Relaxed point defects in CuGe2N3 (Cmc21)

Each is one defect in a periodic cell, named by the atoms that it adds and removes. Nearby atoms may have rearranged, and its site needn't be the most stable one. Unless it was free, the lattice is the bulk crystal's, which may come from another functional.

N in place of one Ge atom (Cu12Ge23N37, charge -2, atomic moments summing to 0.8 μB), loosely relaxed in r2SCAN+rVV10:
72
Lattice="9.4778 0 0 0 0 -10.298 4.7389 8.2038 -5.149" pbc="T T T"
N 12.481 7.346 -13.584
N 6.477 7.366 -13.55
N 9.466 7.11 -13.35
Ge 11.043 6.293 -12.965
Cu 4.749 6.324 -12.831
Ge 7.899 6.361 -12.838
N 11.366 6.039 -11.16
N 3.083 3.501 -10.993
N 6.597 3.497 -11.002
N 7.591 6.336 -10.979
N 9.619 4.474 -10.933
N 4.787 0.966 -10.762
N 4.688 6.509 -10.83
N 10.246 5.612 -10.435
Ge 3.246 1.846 -10.306
Ge 6.334 1.773 -10.296
Ge 7.888 4.622 -10.278
Ge 12.573 7.186 -10.309
Ge 6.193 7.33 -10.268
Cu 4.548 4.572 -10.217
Cu 9.902 2.662 -10.123
Cu 9.264 7.363 -10.144
N 9.502 1.617 -8.376
N 3.049 1.883 -8.403
N 6.516 1.887 -8.415
N 7.723 4.66 -8.405
N 12.42 7.336 -8.442
N 6.448 7.386 -8.392
N 4.757 4.403 -8.238
N 11.149 4.542 -8.184
N 9.46 7.189 -8.118
Cu 9.478 3.55 -7.779
Ge 1.586 0.92 -7.738
Cu 4.761 0.866 -7.678
Ge 7.955 0.878 -7.743
Ge 6.301 3.624 -7.715
Ge 3.162 3.658 -7.729
Ge 10.999 6.269 -7.723
Cu 4.704 6.358 -7.679
Ge 7.903 6.395 -7.683
N 7.738 0.758 -5.861
N 1.712 0.846 -5.85
N 3.07 3.505 -5.817
N 6.505 3.516 -5.841
N 7.713 6.253 -5.812
N 11.209 6.266 -5.807
N 4.746 1.009 -5.663
N 9.467 3.746 -5.692
N 4.75 6.51 -5.677
Ge 6.313 1.778 -5.151
Ge 11.065 4.488 -5.204
Ge 12.655 7.255 -5.161
Ge 3.188 1.792 -5.121
Cu 9.44 1.822 -5.078
Ge 7.938 4.523 -5.111
Cu 4.76 4.564 -5.109
Cu 9.485 7.235 -5.056
Ge 6.295 7.286 -5.126
N 3.006 1.873 -3.259
N 6.504 1.886 -3.277
N 11.255 4.569 -3.34
N 7.736 4.626 -3.243
N 9.474 1.678 -3.067
N 4.753 4.385 -3.119
Ge 7.917 0.859 -2.556
Ge 6.3 3.623 -2.56
Ge 1.567 0.917 -2.514
Cu 4.755 0.939 -2.475
Ge 3.201 3.618 -2.494
Cu 9.638 3.491 -2.309
N 1.79 0.804 -0.661
N 7.726 0.761 -0.71

N in place of one Ge atom (Cu12Ge23N37, charge -4, atomic moments summing to 0.9 μB), loosely relaxed in r2SCAN+rVV10:
72
Lattice="9.4778 0 0 0 0 -10.298 4.7389 8.2038 -5.149" pbc="T T T"
N 6.447 7.416 -13.53
N 12.417 7.423 -13.538
N 9.405 7.167 -13.353
Cu 4.695 6.365 -12.782
Ge 7.865 6.375 -12.81
Ge 10.969 6.419 -12.776
N 4.262 3.352 -11.336
N 10.073 3.225 -11.199
N 11.3 3.414 -11.131
N 7.677 6.34 -10.961
N 11.118 6.406 -10.979
N 6.86 3.516 -10.925
N 4.69 6.637 -10.8
N 4.785 0.911 -10.623
Ge 3.262 2.007 -10.385
Ge 6.301 1.866 -10.255
Ge 6.281 7.336 -10.277
Ge 12.531 7.281 -10.294
Cu 9.458 1.676 -10.165
Ge 8.368 4.571 -10.244
Cu 9.443 7.25 -10.212
Cu 4.654 4.748 -10.122
N 6.47 1.94 -8.353
N 3.009 1.979 -8.435
N 6.453 7.413 -8.398
N 12.414 7.411 -8.402
N 11.128 4.637 -8.301
N 7.685 4.693 -8.339
N 9.459 1.676 -8.195
N 4.706 4.473 -8.165
N 9.433 7.181 -8.198
Cu 9.449 3.679 -7.862
Ge 1.596 0.97 -7.716
Ge 3.088 3.724 -7.723
Ge 6.275 3.686 -7.693
Ge 10.995 6.337 -7.74
Cu 4.693 6.449 -7.674
Ge 7.884 6.399 -7.671
Cu 4.678 0.929 -7.643
Ge 7.885 0.933 -7.644
N 1.719 0.891 -5.825
N 7.72 0.896 -5.765
N 2.969 3.58 -5.812
N 6.443 3.564 -5.809
N 7.7 6.279 -5.79
N 11.201 6.324 -5.828
N 9.424 3.82 -5.695
N 4.724 6.582 -5.661
N 4.697 1.085 -5.625
Cu 4.722 4.613 -5.197
Ge 3.154 1.873 -5.076
Ge 6.242 1.851 -5.059
Cu 9.454 1.903 -5.076
Ge 7.869 4.549 -5.07
Ge 10.992 4.59 -5.149
Ge 6.296 7.312 -5.104
Ge 12.625 7.293 -5.103
Cu 9.465 7.2 -5.04
N 4.658 4.535 -3.262
N 11.139 4.718 -3.292
N 2.933 1.987 -3.224
N 6.393 1.959 -3.179
N 7.617 4.639 -3.203
N 9.427 1.645 -3.09
Cu 9.306 3.666 -2.675
Ge 1.54 0.94 -2.53
Ge 7.845 0.94 -2.533
Cu 4.693 0.846 -2.359
Ge 3.111 3.784 -2.44
Ge 6.017 3.675 -2.312
N 1.835 0.775 -0.688
N 7.737 0.814 -0.654

Cu in place of one N atom (Cu13Ge24N35, charge +2), loosely relaxed in r2SCAN+rVV10:
72
Lattice="9.4778 0 0 0 0 -10.298 4.7389 8.2038 -5.149" pbc="T T T"
N 6.497 7.352 -13.547
N 12.477 7.367 -13.537
N 9.483 7.137 -13.378
Cu 4.75 6.408 -12.81
Ge 7.936 6.362 -12.836
Ge 11.035 6.37 -12.835
Cu 9.49 1.823 -10.954
N 3 3.536 -10.96
N 6.481 3.534 -10.965
N 7.758 6.274 -10.96
N 11.201 6.279 -10.959
N 4.737 1.033 -10.828
N 4.74 6.5 -10.815
N 9.48 3.738 -10.632
Ge 3.193 1.797 -10.273
Ge 6.283 1.796 -10.274
Ge 7.882 4.552 -10.252
Ge 11.076 4.556 -10.251
Ge 6.298 7.254 -10.277
Ge 12.662 7.258 -10.277
Cu 4.749 4.583 -10.212
Cu 9.472 7.35 -10.217
Cu 9.481 2.199 -8.74
N 3.039 1.882 -8.382
N 6.42 1.883 -8.38
N 7.716 4.634 -8.375
N 11.223 4.627 -8.371
N 6.475 7.345 -8.403
N 12.483 7.344 -8.403
N 4.731 4.415 -8.232
N 9.479 7.131 -8.237
Ge 1.553 0.881 -7.69
Cu 4.736 0.873 -7.689
Ge 7.922 0.906 -7.693
Ge 3.196 3.634 -7.675
Ge 6.27 3.636 -7.677
Ge 7.916 6.391 -7.671
Ge 11.044 6.389 -7.671
Cu 4.751 6.333 -7.644
Cu 9.462 4.106 -7.459
N 1.755 0.79 -5.818
N 7.736 0.796 -5.818
N 3.002 3.546 -5.808
N 6.477 3.546 -5.809
N 7.744 6.279 -5.797
N 11.22 6.28 -5.797
N 4.744 1.052 -5.69
N 4.74 6.529 -5.663
N 9.481 3.79 -5.581
Cu 9.486 1.838 -5.214
Ge 3.192 1.807 -5.128
Ge 6.294 1.806 -5.127
Ge 7.897 4.544 -5.082
Ge 11.063 4.546 -5.079
Cu 4.736 4.612 -5.056
Ge 6.302 7.268 -5.119
Cu 9.479 7.311 -5.07
Ge 12.658 7.273 -5.115
N 3.015 1.902 -3.257
N 6.468 1.895 -3.256
N 7.751 4.613 -3.207
N 11.213 4.621 -3.205
N 9.48 1.656 -3.139
N 4.743 4.432 -3.069
Ge 1.583 0.884 -2.608
Ge 7.903 0.883 -2.602
Cu 4.753 0.854 -2.52
Ge 3.201 3.636 -2.536
Ge 6.284 3.632 -2.541
Cu 9.484 3.577 -2.457
N 1.768 0.789 -0.712
N 7.716 0.794 -0.707

Cu in place of one N atom (Cu13Ge24N35, charge -2), loosely relaxed in r2SCAN+rVV10:
72
Lattice="9.4778 0 0 0 0 -10.298 4.7389 8.2038 -5.149" pbc="T T T"
N 6.487 7.328 -13.55
N 12.508 7.364 -13.536
N 9.482 7.126 -13.406
Ge 11.045 6.35 -12.911
Cu 4.759 6.341 -12.791
Ge 7.944 6.373 -12.835
N 2.983 3.554 -11.085
N 9.398 3.808 -11.099
N 11.182 6.288 -11.059
N 6.449 3.59 -10.973
N 7.713 6.3 -10.969
N 4.755 1.095 -10.796
N 4.697 6.52 -10.798
Ge 3.198 1.873 -10.272
Ge 6.311 1.851 -10.276
Cu 9.492 1.998 -10.287
Ge 7.949 4.544 -10.309
Ge 10.951 4.497 -10.321
Ge 12.584 7.231 -10.257
Ge 6.258 7.273 -10.269
Cu 4.624 4.552 -10.209
Cu 9.512 7.284 -10.196
N 3.152 1.764 -8.389
N 6.535 1.918 -8.401
N 7.742 4.697 -8.442
N 6.425 7.365 -8.395
N 12.407 7.392 -8.388
N 9.517 1.527 -8.343
N 4.743 4.367 -8.23
Cu 10.701 4.422 -8.182
N 9.365 7.475 -8.206
Ge 7.945 6.44 -7.753
Ge 1.652 0.87 -7.733
Cu 4.846 0.852 -7.651
Ge 7.922 0.86 -7.689
Ge 3.159 3.597 -7.662
Ge 6.326 3.675 -7.731
Cu 4.667 6.309 -7.681
Ge 10.854 6.482 -7.649
Cu 9.374 2.968 -7.168
N 6.535 3.552 -5.857
N 7.741 6.314 -5.862
N 1.773 0.801 -5.844
N 7.753 0.796 -5.81
N 4.782 1.031 -5.661
N 3.159 3.522 -5.708
N 11.209 6.459 -5.715
N 4.759 6.59 -5.684
N 9.504 3.829 -5.535
Ge 11.15 4.624 -5.283
Ge 3.222 1.78 -5.105
Ge 6.32 1.825 -5.133
Cu 9.488 1.785 -5.052
Ge 7.913 4.608 -5.132
Cu 4.8 4.659 -5.14
Ge 6.327 7.31 -5.133
Cu 9.444 7.375 -5.083
Ge 12.693 7.353 -5.109
N 11.262 4.655 -3.365
N 2.973 1.901 -3.261
N 6.53 1.953 -3.27
N 7.711 4.671 -3.276
N 9.493 1.649 -3.088
N 4.756 4.433 -3.139
Cu 9.529 3.634 -2.738
Ge 7.93 0.909 -2.558
Ge 3.187 3.655 -2.629
Ge 1.569 0.9 -2.538
Cu 4.782 1.134 -2.466
Ge 6.287 3.672 -2.549
N 1.764 0.842 -0.669
N 7.76 0.877 -0.681

Cu in place of one N atom (Cu13Ge24N35, charge -4), loosely relaxed in r2SCAN+rVV10:
72
Lattice="9.4778 0 0 0 0 -10.298 4.7389 8.2038 -5.149" pbc="T T T"
N 6.417 7.058 -13.633
N 12.515 7.093 -13.64
N 9.482 7.109 -13.424
Cu 4.738 8.106 -13.357
Ge 7.909 6.356 -12.895
Ge 11.052 6.354 -12.894
Cu 4.752 5.89 -12.607
N 3.01 3.536 -10.989
N 6.481 3.533 -10.954
N 7.721 6.286 -11.018
N 11.21 6.276 -11.008
N 4.773 1.041 -10.873
N 9.48 3.727 -10.76
N 4.722 6.578 -10.787
Ge 6.306 7.404 -10.378
Ge 3.228 1.789 -10.268
Ge 11.045 4.541 -10.295
Cu 4.743 4.604 -10.283
Ge 7.922 4.559 -10.293
Cu 9.455 7.287 -10.311
Ge 12.619 7.36 -10.323
Ge 6.307 1.783 -10.225
Cu 9.491 1.765 -10.064
N 6.482 7.388 -8.461
N 3.193 1.931 -8.427
N 6.374 1.904 -8.376
N 7.726 4.675 -8.423
N 11.3 4.71 -8.448
N 12.47 7.398 -8.42
N 4.767 4.519 -8.261
N 9.477 7.13 -8.304
Ge 1.222 1.738 -7.874
Ge 3.247 3.668 -7.743
Ge 6.275 3.654 -7.727
Ge 7.907 6.406 -7.742
Ge 11.041 6.406 -7.735
Cu 4.763 6.457 -7.744
Cu 4.762 0.836 -7.627
Cu 9.456 3.709 -7.643
Ge 8.217 1.61 -7.524
N 1.687 0.924 -5.883
N 7.75 6.286 -5.874
N 11.21 6.293 -5.878
N 3.022 3.585 -5.848
N 6.458 3.579 -5.83
N 4.742 6.54 -5.772
N 7.662 0.892 -5.704
N 4.698 1.064 -5.629
N 9.48 3.865 -5.616
Ge 3.119 1.814 -5.16
Cu 4.728 4.633 -5.183
Ge 6.235 1.842 -5.076
Cu 9.48 1.867 -5.08
Ge 7.902 4.565 -5.119
Ge 11.057 4.57 -5.131
Ge 6.3 7.253 -5.135
Cu 9.463 7.313 -5.115
Ge 12.666 7.254 -5.136
N 2.99 1.881 -3.257
N 6.467 1.897 -3.198
N 4.739 4.215 -3.235
N 7.796 4.552 -3.231
N 11.167 4.558 -3.242
N 9.481 1.68 -3.065
Ge 1.559 0.889 -2.561
Cu 4.721 0.857 -2.555
Ge 3.163 3.602 -2.564
Ge 7.925 0.912 -2.544
Ge 6.311 3.627 -2.527
Cu 9.482 3.601 -2.455
N 1.798 0.789 -0.706
N 7.758 0.817 -0.664

Cu in place of one N atom (Cu13Ge24N35, charge +1, atomic moments summing to 0.8 μB), loosely relaxed in r2SCAN+rVV10:
72
Lattice="9.4778 0 0 0 0 -10.298 4.7389 8.2038 -5.149" pbc="T T T"
N 6.507 7.359 -13.536
N 12.464 7.377 -13.529
N 9.484 7.114 -13.383
Cu 4.747 6.418 -12.809
Ge 7.931 6.359 -12.836
Ge 11.04 6.368 -12.836
Cu 9.489 1.818 -10.96
N 3.002 3.532 -10.961
N 6.478 3.53 -10.963
N 7.752 6.261 -10.962
N 11.206 6.267 -10.961
N 4.738 1.026 -10.849
N 4.74 6.504 -10.81
N 9.481 3.734 -10.631
Ge 3.208 1.795 -10.266
Ge 6.268 1.793 -10.264
Ge 6.302 7.263 -10.286
Ge 12.658 7.265 -10.285
Ge 7.882 4.543 -10.248
Ge 11.077 4.548 -10.248
Cu 4.746 4.581 -10.212
Cu 9.471 7.316 -10.219
Cu 9.477 2.194 -8.742
N 3.132 1.89 -8.384
N 6.327 1.884 -8.379
N 7.713 4.631 -8.374
N 11.235 4.627 -8.37
N 6.485 7.349 -8.409
N 12.476 7.352 -8.407
N 4.737 4.464 -8.22
N 9.479 7.124 -8.234
Cu 4.73 0.832 -7.651
Ge 1.581 0.935 -7.721
Ge 7.891 0.958 -7.717
Ge 3.219 3.636 -7.685
Ge 6.255 3.635 -7.686
Ge 7.916 6.386 -7.67
Ge 11.045 6.387 -7.671
Cu 4.75 6.379 -7.634
Cu 9.471 4.107 -7.461
N 1.766 0.791 -5.823
N 7.718 0.793 -5.821
N 3.007 3.542 -5.812
N 6.474 3.541 -5.815
N 7.738 6.274 -5.795
N 11.225 6.277 -5.795
N 4.742 1.034 -5.657
N 9.482 3.786 -5.58
N 4.74 6.538 -5.65
Cu 9.481 1.824 -5.23
Ge 3.19 1.8 -5.127
Ge 6.292 1.801 -5.125
Ge 7.894 4.537 -5.085
Ge 11.068 4.54 -5.084
Cu 4.737 4.609 -5.06
Ge 6.304 7.273 -5.103
Cu 9.479 7.311 -5.073
Ge 12.657 7.278 -5.1
N 3.011 1.905 -3.256
N 6.472 1.9 -3.254
N 7.751 4.606 -3.208
N 11.215 4.615 -3.207
N 9.481 1.649 -3.148
N 4.743 4.434 -3.068
Ge 1.584 0.882 -2.603
Ge 7.902 0.884 -2.597
Cu 4.748 0.862 -2.531
Ge 3.203 3.634 -2.536
Ge 6.282 3.631 -2.538
Cu 9.486 3.575 -2.465
N 1.777 0.788 -0.71
N 7.706 0.794 -0.703

Cu in place of one N atom (Cu13Ge24N35, charge -1, atomic moments summing to 0.8 μB), loosely relaxed in r2SCAN+rVV10:
72
Lattice="9.4778 0 0 0 0 -10.298 4.7389 8.2038 -5.149" pbc="T T T"
N 6.483 7.328 -13.556
N 12.509 7.366 -13.554
N 9.487 7.13 -13.412
Ge 11.052 6.376 -12.899
Cu 4.754 6.345 -12.796
Ge 7.944 6.385 -12.84
N 3.013 3.547 -11.075
N 9.432 3.805 -11.061
N 6.472 3.59 -10.976
N 7.728 6.302 -10.974
N 11.203 6.297 -11.048
N 4.765 1.083 -10.797
N 4.709 6.523 -10.806
Ge 11.007 4.515 -10.351
Ge 3.206 1.849 -10.277
Ge 6.315 1.851 -10.277
Cu 9.502 1.985 -10.269
Ge 7.952 4.555 -10.299
Ge 12.61 7.25 -10.253
Ge 6.27 7.273 -10.269
Cu 4.655 4.564 -10.216
Cu 9.532 7.283 -10.193
N 3.143 1.753 -8.392
N 6.528 1.921 -8.403
N 7.742 4.693 -8.435
N 6.417 7.367 -8.395
N 12.407 7.392 -8.388
N 9.51 1.542 -8.321
N 4.731 4.365 -8.238
Cu 10.647 4.416 -8.231
N 9.351 7.489 -8.209
Ge 7.936 6.444 -7.755
Ge 1.641 0.86 -7.727
Ge 7.911 0.861 -7.694
Ge 3.135 3.591 -7.722
Ge 6.318 3.675 -7.727
Cu 4.658 6.307 -7.688
Ge 10.839 6.484 -7.684
Cu 4.834 0.843 -7.644
Cu 9.381 2.958 -7.115
N 6.536 3.558 -5.852
N 7.746 6.318 -5.862
N 1.762 0.803 -5.84
N 7.754 0.804 -5.814
N 3.119 3.541 -5.763
N 4.772 1.04 -5.658
N 11.209 6.424 -5.742
N 4.756 6.573 -5.691
N 9.517 3.841 -5.524
Ge 11.152 4.627 -5.207
Ge 3.209 1.796 -5.123
Ge 6.316 1.828 -5.137
Cu 4.777 4.633 -5.146
Ge 7.911 4.613 -5.13
Ge 6.318 7.3 -5.138
Ge 12.689 7.339 -5.13
Cu 9.46 7.354 -5.095
Cu 9.484 1.774 -5.022
N 2.966 1.915 -3.276
N 6.523 1.954 -3.272
N 7.73 4.668 -3.265
N 11.256 4.657 -3.312
N 9.486 1.657 -3.062
N 4.764 4.438 -3.149
Cu 9.485 3.626 -2.715
Ge 7.917 0.906 -2.553
Ge 3.211 3.651 -2.62
Ge 6.293 3.671 -2.55
Ge 1.571 0.902 -2.543
Cu 4.767 1.146 -2.464
N 1.765 0.835 -0.673
N 7.762 0.871 -0.677

Cu in place of one N atom (Cu13Ge24N35, charge -3, atomic moments summing to 0.7 μB), relaxed in r2SCAN+rVV10:
72
Lattice="9.4778 0 0 0 0 -10.298 4.7389 8.2038 -5.149" pbc="T T T"
N 6.417 7.069 -13.634
N 12.532 7.068 -13.647
N 9.485 7.105 -13.428
Cu 4.724 8.102 -13.359
Ge 7.909 6.359 -12.901
Ge 11.056 6.356 -12.896
Cu 4.742 5.892 -12.595
N 3.007 3.536 -10.987
N 6.484 3.538 -10.959
N 7.723 6.288 -11.019
N 11.212 6.28 -11.009
N 4.763 1.05 -10.879
N 9.479 3.741 -10.756
N 4.723 6.586 -10.783
Ge 6.31 7.394 -10.376
Ge 3.222 1.793 -10.261
Ge 11.049 4.548 -10.294
Cu 4.741 4.606 -10.278
Ge 7.917 4.563 -10.289
Cu 9.458 7.315 -10.326
Ge 12.616 7.357 -10.318
Ge 6.299 1.787 -10.235
Cu 9.508 1.794 -10.087
N 6.492 7.397 -8.469
N 3.192 1.931 -8.416
N 6.363 1.909 -8.388
N 7.726 4.671 -8.422
N 11.285 4.698 -8.444
N 12.467 7.396 -8.419
N 4.764 4.521 -8.259
N 9.478 7.127 -8.318
Ge 1.267 1.682 -7.791
Cu 9.457 3.644 -7.651
Ge 3.242 3.676 -7.742
Ge 6.271 3.658 -7.727
Ge 7.912 6.405 -7.748
Ge 11.038 6.401 -7.74
Cu 4.769 6.456 -7.742
Cu 4.761 0.822 -7.633
Ge 8.18 1.598 -7.533
N 1.707 0.922 -5.865
N 7.753 6.288 -5.883
N 11.203 6.293 -5.882
N 3.015 3.593 -5.848
N 6.459 3.578 -5.831
N 4.744 6.545 -5.775
N 7.669 0.888 -5.712
N 4.705 1.083 -5.638
N 9.478 3.864 -5.625
Cu 4.735 4.642 -5.173
Ge 3.134 1.835 -5.148
Ge 6.246 1.843 -5.075
Cu 9.47 1.877 -5.104
Ge 7.902 4.567 -5.123
Ge 11.05 4.574 -5.128
Ge 6.304 7.246 -5.137
Ge 12.66 7.247 -5.145
Cu 9.467 7.326 -5.118
N 2.989 1.882 -3.254
N 6.47 1.893 -3.2
N 4.74 4.215 -3.225
N 7.795 4.555 -3.234
N 11.164 4.558 -3.24
N 9.48 1.671 -3.077
Cu 4.72 0.845 -2.554
Ge 1.556 0.893 -2.553
Ge 3.161 3.605 -2.562
Ge 7.927 0.909 -2.54
Ge 6.316 3.623 -2.533
Cu 9.481 3.589 -2.458
N 1.775 0.801 -0.684
N 7.758 0.819 -0.657

Cu in place of one Ge atom (Cu13Ge23N36, charge -3), loosely relaxed in r2SCAN+rVV10:
72
Lattice="9.4778 0 0 0 0 -10.298 4.7389 8.2038 -5.149" pbc="T T T"
N 6.496 7.373 -13.554
N 12.478 7.39 -13.563
N 9.479 7.125 -13.406
Cu 4.739 6.342 -12.817
Ge 7.938 6.364 -12.84
Ge 11.041 6.376 -12.809
N 3.076 3.559 -11.001
N 6.401 3.568 -10.981
N 7.727 6.267 -10.976
N 11.17 6.438 -11.006
N 9.423 3.671 -10.884
N 4.731 1.016 -10.781
N 4.734 6.556 -10.822
Ge 6.279 1.825 -10.299
Ge 3.185 1.889 -10.305
Ge 7.97 4.48 -10.315
Ge 6.302 7.273 -10.283
Ge 12.615 7.275 -10.309
Cu 9.496 1.854 -10.206
Cu 4.651 4.61 -10.222
Cu 10.975 4.62 -10.197
Cu 9.474 7.29 -10.215
N 3.019 1.916 -8.406
N 6.489 1.906 -8.414
N 7.73 4.642 -8.419
N 6.494 7.372 -8.406
N 12.471 7.378 -8.417
N 9.49 1.658 -8.235
N 4.735 4.42 -8.223
N 11.164 4.611 -8.226
N 9.495 7.172 -8.211
Ge 1.584 0.918 -7.714
Cu 4.739 0.864 -7.672
Ge 7.928 0.912 -7.697
Cu 9.466 3.602 -7.687
Ge 3.148 3.677 -7.705
Ge 6.294 3.651 -7.726
Ge 11.046 6.338 -7.706
Cu 4.737 6.374 -7.681
Ge 7.946 6.371 -7.727
N 1.766 0.815 -5.837
N 7.786 0.875 -5.817
N 3.018 3.545 -5.804
N 6.485 3.557 -5.847
N 7.727 6.278 -5.848
N 11.219 6.315 -5.8
N 4.751 1.061 -5.671
N 4.744 6.553 -5.677
N 9.486 3.809 -5.649
Ge 3.197 1.819 -5.118
Ge 6.31 1.82 -5.136
Cu 9.512 1.871 -5.104
Cu 4.741 4.599 -5.126
Ge 7.92 4.552 -5.131
Ge 11.06 4.565 -5.125
Ge 6.311 7.295 -5.133
Cu 9.464 7.293 -5.086
Ge 12.657 7.304 -5.126
N 3.003 1.899 -3.257
N 6.492 1.914 -3.261
N 7.701 4.647 -3.27
N 11.238 4.647 -3.259
N 9.491 1.658 -3.118
N 4.73 4.413 -3.144
Ge 1.566 0.91 -2.553
Ge 7.933 0.905 -2.567
Cu 4.747 0.906 -2.489
Ge 3.187 3.647 -2.51
Cu 9.493 3.638 -2.511
Ge 6.265 3.652 -2.55
N 1.759 0.817 -0.685
N 7.714 0.817 -0.703

Cu in place of one Ge atom (Cu13Ge23N36, charge -2, atomic moments summing to 0.9 μB), loosely relaxed in r2SCAN+rVV10:
72
Lattice="9.4778 0 0 0 0 -10.298 4.7389 8.2038 -5.149" pbc="T T T"
N 6.489 7.376 -13.552
N 12.476 7.386 -13.553
N 9.48 7.126 -13.401
Cu 4.738 6.343 -12.808
Ge 7.931 6.376 -12.845
Ge 11.039 6.373 -12.812
N 3.084 3.531 -11.011
N 6.427 3.561 -10.982
N 7.712 6.286 -10.977
N 11.157 6.39 -10.997
N 9.425 3.744 -10.901
N 4.748 1.01 -10.79
N 4.72 6.546 -10.812
Ge 6.289 1.818 -10.286
Ge 3.2 1.861 -10.301
Ge 7.932 4.523 -10.307
Ge 6.282 7.288 -10.281
Ge 12.6 7.266 -10.303
Cu 9.463 1.922 -10.248
Cu 11.005 4.543 -10.194
Cu 4.649 4.593 -10.24
Cu 9.47 7.276 -10.214
N 3.019 1.912 -8.406
N 6.494 1.908 -8.406
N 7.728 4.649 -8.417
N 6.485 7.376 -8.405
N 12.467 7.377 -8.41
N 9.489 1.662 -8.254
N 4.737 4.417 -8.234
N 11.187 4.621 -8.24
N 9.49 7.165 -8.215
Ge 1.579 0.921 -7.716
Cu 4.742 0.863 -7.665
Ge 7.934 0.91 -7.695
Cu 9.482 3.623 -7.72
Ge 3.16 3.667 -7.697
Ge 6.292 3.651 -7.719
Ge 11.041 6.347 -7.695
Cu 4.735 6.367 -7.674
Ge 7.937 6.38 -7.718
N 1.752 0.824 -5.838
N 7.774 0.856 -5.816
N 3.02 3.545 -5.802
N 6.489 3.556 -5.843
N 7.727 6.282 -5.841
N 11.224 6.315 -5.8
N 4.749 1.056 -5.667
N 9.488 3.813 -5.671
N 4.742 6.554 -5.673
Ge 3.194 1.814 -5.122
Ge 6.306 1.819 -5.135
Cu 9.49 1.885 -5.1
Cu 4.744 4.605 -5.121
Ge 7.925 4.553 -5.13
Ge 11.059 4.562 -5.127
Ge 6.308 7.296 -5.13
Cu 9.465 7.291 -5.081
Ge 12.659 7.301 -5.119
N 3.004 1.896 -3.259
N 6.493 1.912 -3.258
N 7.714 4.649 -3.264
N 11.236 4.64 -3.259
N 9.487 1.666 -3.109
N 4.736 4.415 -3.137
Ge 1.567 0.911 -2.55
Ge 7.929 0.902 -2.564
Ge 6.274 3.652 -2.558
Cu 4.751 0.9 -2.496
Ge 3.194 3.641 -2.525
Cu 9.518 3.62 -2.513
N 1.753 0.823 -0.679
N 7.744 0.831 -0.687

Ge in place of one N atom (Cu12Ge25N35, charge +1), loosely relaxed in r2SCAN+rVV10:
72
Lattice="9.4778 0 0 0 0 -10.298 4.7389 8.2038 -5.149" pbc="T T T"
N 6.524 7.291 -13.542
N 12.434 7.288 -13.541
N 9.48 7.067 -13.398
Ge 7.942 6.308 -12.834
Ge 11.018 6.305 -12.834
Cu 4.744 6.355 -12.8
N 3.001 3.544 -10.956
N 6.48 3.54 -10.956
N 7.737 6.288 -10.963
N 11.22 6.289 -10.964
N 4.74 1.039 -10.857
N 9.479 3.927 -10.893
Cu 9.478 1.973 -10.757
N 4.739 6.519 -10.805
Ge 3.21 1.805 -10.265
Ge 6.27 1.802 -10.259
Ge 7.891 4.571 -10.26
Ge 11.066 4.571 -10.261
Ge 6.297 7.264 -10.259
Ge 12.66 7.263 -10.256
Cu 4.743 4.583 -10.213
Cu 9.474 7.328 -10.239
Ge 9.483 2.116 -8.462
N 3.154 1.89 -8.392
N 6.329 1.878 -8.384
N 7.691 4.678 -8.399
N 11.277 4.681 -8.403
N 6.478 7.365 -8.388
N 12.482 7.369 -8.384
N 9.481 7.137 -8.252
N 4.747 4.462 -8.215
Ge 1.716 0.825 -7.684
Ge 7.775 0.82 -7.684
Ge 3.219 3.638 -7.701
Ge 6.271 3.631 -7.701
Ge 7.92 6.402 -7.677
Ge 11.042 6.401 -7.679
Cu 4.728 0.758 -7.627
Cu 4.747 6.386 -7.635
Cu 9.483 4.103 -7.485
N 1.777 0.793 -5.791
N 7.699 0.788 -5.793
N 3 3.545 -5.825
N 6.484 3.543 -5.826
N 7.734 6.294 -5.806
N 11.223 6.293 -5.806
N 4.739 1.052 -5.651
N 9.48 3.838 -5.582
N 4.739 6.534 -5.646
Cu 9.473 1.86 -5.351
Ge 3.194 1.816 -5.107
Ge 6.285 1.814 -5.108
Cu 4.739 4.598 -5.077
Ge 7.882 4.559 -5.093
Ge 11.077 4.558 -5.093
Ge 6.299 7.282 -5.111
Cu 9.475 7.341 -5.081
Ge 12.657 7.279 -5.11
N 9.481 1.623 -3.225
N 3.011 1.899 -3.24
N 6.473 1.895 -3.24
N 7.747 4.575 -3.221
N 11.213 4.572 -3.221
N 4.742 4.409 -3.087
Ge 1.568 0.897 -2.588
Ge 7.917 0.9 -2.584
Cu 4.742 0.869 -2.533
Cu 9.476 3.467 -2.523
Ge 3.205 3.626 -2.53
Ge 6.279 3.622 -2.531
N 1.738 0.822 -0.692
N 7.743 0.821 -0.686
